Relaxed surfaces of Os (Fm-3m)

Miller indices refer to the conventional cell with roughly a = 3.8 Å. A slab's termination, or an adsorbate's site, needn't be the most stable one. Unless it was free, the lattice is the bulk crystal's, which may come from another functional.

A (111) slab (Os7), relaxed in r2SCAN:
7
Lattice="2.7098 0 0 -1.3549 2.3467 0 0 0 27.6552" pbc="T T F"
Os 0 0 7.261
Os 0 1.564 9.37
Os 1.355 0.782 11.619
Os 0 0 13.828
Os 0 1.564 16.036
Os 1.355 0.782 18.285
Os 0 0 20.394

A (331) slab (Os18), relaxed in r2SCAN:
18
Lattice="2.7098 0 0 1.3549 5.9058 0 0 0 29.3259" pbc="T T F"
Os 2.709 0.069 7.331
Os 1.354 2.133 8.161
Os 2.708 4.356 8.871
Os 2.709 0.635 9.804
Os 1.354 2.8 10.732
Os 2.709 4.96 11.581
Os 2.709 1.253 12.464
Os 1.355 3.418 13.344
Os 2.71 5.592 14.214
Os 2.709 1.868 15.111
Os 1.355 4.042 15.982
Os 1.356 0.301 16.862
Os 2.71 2.5 17.745
Os 1.356 4.66 18.594
Os 1.356 0.919 19.522
Os 2.711 3.104 20.455
Os 1.356 5.327 21.165
Os 1.356 1.486 21.995
